Relaxed structures: Fm-3m Pt(111) on P63/mmc Be(0001)

9 cells of Pt(111) on 13 of Be(0001), with [01-1] along [7-5-20]; the film is strained by −2.3% and −2.3% in the plane and +3.3% along its normal. The learned potential PET-MAD placed the film on the substrate, for up to three pairs of terminations. DFT then relaxed up to 6 Å on each side of the interface, with the rest of the substrate held and the rest of the film rigid, and the same atoms of each slab alone.

The interface (Be78Pt54), relaxed in r2SCAN+rVV10:
132
Lattice="-2.2614 7.8338 0 -5.6535 -5.8753 0 0 0 35.84" pbc="T T F"
Be -5.654 -4.569 6.576
Be -4.524 -2.61 6.576
Be -5.654 -0.652 6.576
Be -3.393 -0.652 6.576
Be -1.132 -0.652 6.576
Be -6.785 1.306 6.576
Be -4.524 1.306 6.576
Be -2.262 1.306 6.576
Be -5.654 3.265 6.576
Be -3.393 3.265 6.576
Be -1.132 3.265 6.576
Be -4.524 5.223 6.576
Be -2.262 5.223 6.576
Be -5.654 -3.261 8.406
Be -3.392 -3.261 8.406
Be -6.784 -1.302 8.406
Be -4.523 -1.302 8.406
Be -2.261 -1.302 8.406
Be -5.653 0.656 8.406
Be -3.392 0.656 8.406
Be -1.131 0.656 8.406
Be -6.784 2.614 8.406
Be -4.523 2.614 8.406
Be -2.261 2.614 8.406
Be -3.392 4.573 8.406
Be -2.261 6.531 8.406
Be -5.651 -4.568 10.191
Be -4.52 -2.61 10.191
Be -5.651 -0.651 10.191
Be -3.389 -0.651 10.191
Be -1.128 -0.651 10.191
Be -6.781 1.307 10.191
Be -4.52 1.307 10.191
Be -2.259 1.307 10.191
Be -5.651 3.266 10.191
Be -3.389 3.266 10.191
Be -1.128 3.266 10.191
Be -4.52 5.224 10.191
Be -2.259 5.224 10.191
Be -5.649 -3.269 11.986
Be -3.394 -3.264 11.978
Be -6.787 -1.302 11.982
Be -4.522 -1.308 11.996
Be -2.265 -1.294 11.984
Be -5.662 0.647 11.989
Be -3.39 0.651 11.979
Be -1.128 0.658 11.987
Be -6.788 2.605 11.99
Be -4.527 2.606 11.968
Be -2.259 2.617 11.967
Be -3.403 4.585 11.967
Be -2.271 6.541 11.991
Be -4.529 1.283 13.75
Be -2.245 1.297 13.745
Be -5.672 3.255 13.746
Be -3.387 3.271 13.696
Be -1.093 3.273 13.75
Be -2.243 5.246 13.748
Be -5.632 -4.574 13.8
Be -4.521 -2.606 13.794
Be -5.647 -0.657 13.794
Be -3.403 -0.651 13.794
Be -1.133 -0.635 13.803
Be -6.79 1.297 13.802
Be -4.541 5.245 13.752
Be -4.451 2.589 15.38
Be -2.265 2.669 15.383
Be -3.426 4.534 15.385
Be -3.375 -3.355 15.539
Be -3.301 0.684 15.537
Be -5.673 -3.173 15.617
Be -2.321 -1.386 15.6
Be -6.853 -1.254 15.561
Be -5.539 0.63 15.611
Be -4.51 -1.318 15.698
Be -1.106 0.766 15.659
Be -6.682 2.541 15.662
Be -2.36 6.497 15.664
Pt -5.288 -4.365 17.52
Pt -3.356 -2.386 17.536
Pt -6.001 -1.79 17.541
Pt -1.489 -0.472 17.511
Pt -4.167 0.204 17.528
Pt -6.757 0.87 17.517
Pt -2.285 2.129 17.485
Pt -4.901 2.857 17.484
Pt -2.951 4.758 17.492
Pt -5.644 -5.861 19.929
Pt -3.763 -3.9 19.919
Pt -6.405 -3.252 19.924
Pt -4.507 -1.289 19.947
Pt -7.142 -0.634 19.922
Pt -2.628 0.66 19.917
Pt -5.264 1.328 19.924
Pt -3.382 3.277 19.884
Pt -4.128 5.886 19.925
Pt -4.873 -2.774 22.278
Pt -2.983 -0.815 22.276
Pt -5.623 -0.16 22.277
Pt -1.104 1.144 22.27
Pt -3.738 1.799 22.26
Pt -6.377 2.451 22.27
Pt -1.86 3.755 22.26
Pt -4.495 4.406 22.26
Pt -2.605 6.365 22.27
Pt -5.252 -4.324 24.594
Pt -3.368 -2.366 24.594
Pt -6.006 -1.713 24.594
Pt -1.483 -0.407 24.594
Pt -4.121 0.245 24.594
Pt -6.76 0.898 24.594
Pt -2.237 2.204 24.594
Pt -4.875 2.857 24.594
Pt -2.991 4.815 24.594
Pt -5.628 -5.847 26.924
Pt -3.743 -3.889 26.924
Pt -6.382 -3.236 26.924
Pt -1.859 -1.93 26.924
Pt -4.497 -1.278 26.924
Pt -7.135 -0.625 26.924
Pt -2.612 0.681 26.924
Pt -5.251 1.334 26.924
Pt -3.366 3.292 26.924
Pt -4.877 -2.799 29.296
Pt -2.992 -0.841 29.296
Pt -5.631 -0.188 29.296
Pt -1.108 1.117 29.296
Pt -3.746 1.77 29.296
Pt -6.384 2.423 29.296
Pt -1.862 3.729 29.296
Pt -4.5 4.381 29.296
Pt -2.615 6.34 29.296

The strained slab of Fm-3m Pt(111) alone (Pt54), relaxed in r2SCAN+rVV10:
54
Lattice="-2.2614 7.8338 0 -5.6535 -5.8753 0 0 0 25.6" pbc="T T F"
Pt -5.046 -3.602 6.934
Pt -3.161 -1.644 6.934
Pt -5.799 -0.991 6.934
Pt -1.276 0.315 6.934
Pt -3.915 0.968 6.934
Pt -6.553 1.621 6.934
Pt -2.03 2.926 6.934
Pt -4.669 3.579 6.934
Pt -2.784 5.537 6.934
Pt -5.487 -5.387 9.303
Pt -3.603 -3.429 9.303
Pt -6.241 -2.776 9.303
Pt -1.718 -1.47 9.303
Pt -4.357 -0.817 9.303
Pt -6.995 -0.165 9.303
Pt -2.472 1.141 9.303
Pt -5.111 1.794 9.303
Pt -3.226 3.752 9.303
Pt -4.813 -2.661 11.638
Pt -2.928 -0.703 11.638
Pt -5.567 -0.05 11.638
Pt -1.044 1.256 11.638
Pt -3.682 1.908 11.638
Pt -6.32 2.561 11.638
Pt -1.798 3.867 11.638
Pt -4.436 4.52 11.638
Pt -2.551 6.478 11.638
Pt -5.234 -4.363 13.964
Pt -3.349 -2.405 13.964
Pt -5.988 -1.752 13.964
Pt -1.465 -0.447 13.964
Pt -4.103 0.206 13.964
Pt -6.741 0.859 13.964
Pt -2.219 2.165 13.964
Pt -4.857 2.817 13.964
Pt -2.973 4.776 13.964
Pt -6.364 -3.275 16.294
Pt -4.479 -1.317 16.294
Pt -7.117 -0.664 16.294
Pt -2.594 0.642 16.294
Pt -5.233 1.294 16.294
Pt -7.871 1.947 16.294
Pt -3.348 3.253 16.294
Pt -5.986 3.906 16.294
Pt -4.102 5.864 16.294
Pt -4.859 -2.839 18.666
Pt -2.974 -0.88 18.666
Pt -5.612 -0.227 18.666
Pt -1.09 1.078 18.666
Pt -3.728 1.731 18.666
Pt -6.366 2.384 18.666
Pt -1.843 3.689 18.666
Pt -4.482 4.342 18.666
Pt -2.597 6.301 18.666
